Relaxed structures from a DFT study of anatase TiO2 with 1 In for Ti and 1 interstitial Li in 8 formula units; lowest arrangement found, stress-free

They can include metastable forms, forms that only their symmetry keeps from distorting, and reference structures, such as a clean host or a free molecule. Many lattices were held, and may come from another functional. Learned potentials proposed many of the starting structures, and made any amorphous part.

A crystal, started in the anatase structure (1 In, 1 Li, 16 O and 7 Ti atoms), loosely relaxed in PBEsol with the lattice free:
25
Lattice="3.8192 3.8586 -0.0029 3.8194 -3.8589 -0.0045 0.0091 -0.002 -9.6573" pbc="T T T"
Ti 3.806 -0.037 -9.61
In 3.809 3.819 -9.574
O 3.816 -1.865 -9.082
O 3.816 1.802 -9.065
O 3.813 -0.045 -7.513
O 7.632 -0.009 -7.334
Ti 3.816 -1.999 -7.176
Ti 3.816 1.756 -7.168
O 1.913 1.899 -6.724
O 5.717 1.898 -6.727
Li 3.816 3.818 -5.178
O 3.817 -1.968 -5.127
O 3.816 1.897 -5.119
Ti 1.919 1.911 -4.754
Ti 5.742 1.909 -4.758
O 1.817 -0.03 -4.45
O 5.81 -0.03 -4.454
O 5.7 -1.955 -2.834
O 5.707 1.896 -2.833
Ti 1.804 -0.027 -2.408
Ti 5.601 -0.027 -2.406
O 3.795 -0.028 -2.069
O 3.81 3.824 -2.129
O 1.993 -0.026 -0.481
O 5.616 -0.027 -0.493

A crystal, started in the anatase structure (InLiTi7O16), loosely relaxed in PBEsol with the lattice free:
{"group": "Cm", "cell": {"a": 7.59, "b": 7.665, "c": 9.883, "beta": 90.13}, "sites": [["In", "2a", 0.0019, 0, 0.496], ["Li", "2a", 0.0003, 0.5, 0.0352], ["O", "2a", 0.0009, 0, 0.7273], ["O", "2a", 0.0014, 0.5, 0.2389], ["O", "2a", 0.0024, 0, 0.2795], ["O", "2a", 0.2249, 0.5, 0.439], ["O", "2a", 0.2449, 0, 0.0341], ["O", "2a", 0.2569, 0.5, 0.0332], ["O", "2a", 0.2791, 0, 0.4371], ["O", "2a", 0.4996, 0, 0.7149], ["O", "4b", 0.0015, 0.2676, 0.9625], ["O", "4b", 0.0022, 0.2571, 0.5612], ["O", "4b", 0.2511, 0.2504, 0.8002], ["O", "4b", 0.2517, 0.2499, 0.1959], ["Ti", "2a", 0.0009, 0.5, 0.5194], ["Ti", "2a", 0.2379, 0.5, 0.2432], ["Ti", "2a", 0.2418, 0, 0.241], ["Ti", "4b", 0.0011, 0.2452, 0.7553], ["Ti", "4b", 0.2526, 0.251, 0]]}

A crystal, started in the anatase structure (InLiTi7O16), relaxed in PBEsol with the lattice free:
{"group": "Cm", "cell": {"a": 7.634, "b": 7.691, "c": 9.705, "beta": 90.17}, "sites": [["In", "2a", 0.2594, 0.5, 0.7571], ["Li", "2a", 0.0062, 0, 0.0554], ["O", "2a", 0.0063, 0.5, 0.2957], ["O", "2a", 0.0106, 0, 0.2881], ["O", "2a", 0.0212, 0, 0.6984], ["O", "2a", 0.2431, 0, 0.9833], ["O", "2a", 0.2582, 0, 0.5406], ["O", "2a", 0.2598, 0.5, 0.5302], ["O", "2a", 0.272, 0.5, 0.9835], ["O", "2a", 0.4974, 0, 0.7009], ["O", "4b", 0.0094, 0.2501, 0.4597], ["O", "4b", 0.0097, 0.25, 0.0542], ["O", "4b", 0.2603, 0.2509, 0.2189], ["O", "4b", 0.2611, 0.2343, 0.8149], ["Ti", "2a", 0.2573, 0, 0.7523], ["Ti", "2a", 0.4959, 0, 0.5032], ["Ti", "2a", 0.4967, 0.5, 0.4974], ["Ti", "4b", 0.0157, 0.2553, 0.2639], ["Ti", "4b", 0.26, 0.2465, 0.0134]]}

A crystal, started in the anatase structure (InLiTi7O16), relaxed in r2SCAN+rVV10 with the lattice free:
{"group": "Cm", "cell": {"a": 7.644, "b": 7.701, "c": 9.659, "beta": 90.19}, "sites": [["In", "2a", 0.2588, 0.5, 0.7571], ["Li", "2a", 0.0067, 0, 0.0561], ["O", "2a", 0.0066, 0.5, 0.2954], ["O", "2a", 0.0109, 0, 0.2873], ["O", "2a", 0.0202, 0, 0.6999], ["O", "2a", 0.2429, 0, 0.9833], ["O", "2a", 0.2579, 0, 0.5401], ["O", "2a", 0.2594, 0.5, 0.5297], ["O", "2a", 0.2729, 0.5, 0.9842], ["O", "2a", 0.4971, 0, 0.7024], ["O", "4b", 0.0091, 0.25, 0.4605], ["O", "4b", 0.0099, 0.2499, 0.0532], ["O", "4b", 0.2605, 0.2507, 0.2194], ["O", "4b", 0.2606, 0.2349, 0.8136], ["Ti", "2a", 0.2566, 0, 0.7523], ["Ti", "2a", 0.4963, 0, 0.5039], ["Ti", "2a", 0.4967, 0.5, 0.498], ["Ti", "4b", 0.0162, 0.2555, 0.2638], ["Ti", "4b", 0.2604, 0.2467, 0.0128]]}

A crystal, started in the anatase structure (InLiTi7O16), relaxed in LDA with the lattice free:
{"group": "Cm", "cell": {"a": 7.559, "b": 7.633, "c": 9.621, "beta": 90.12}, "sites": [["In", "2a", 0.2592, 0.5, 0.7571], ["Li", "2a", 0.0065, 0, 0.0563], ["O", "2a", 0.0063, 0.5, 0.2956], ["O", "2a", 0.0104, 0, 0.2874], ["O", "2a", 0.0206, 0, 0.6989], ["O", "2a", 0.2422, 0, 0.9819], ["O", "2a", 0.2582, 0, 0.5409], ["O", "2a", 0.2593, 0.5, 0.5299], ["O", "2a", 0.2724, 0.5, 0.9842], ["O", "2a", 0.4973, 0, 0.7017], ["O", "4b", 0.0095, 0.2499, 0.4601], ["O", "4b", 0.0095, 0.2499, 0.054], ["O", "4b", 0.2601, 0.2505, 0.2192], ["O", "4b", 0.2609, 0.2351, 0.8144], ["Ti", "2a", 0.0004, 0.5, 0.5029], ["Ti", "2a", 0.0012, 0, 0.4976], ["Ti", "2a", 0.2573, 0, 0.7529], ["Ti", "4b", 0.0128, 0.255, 0.2638], ["Ti", "4b", 0.2598, 0.2469, 0.013]]}
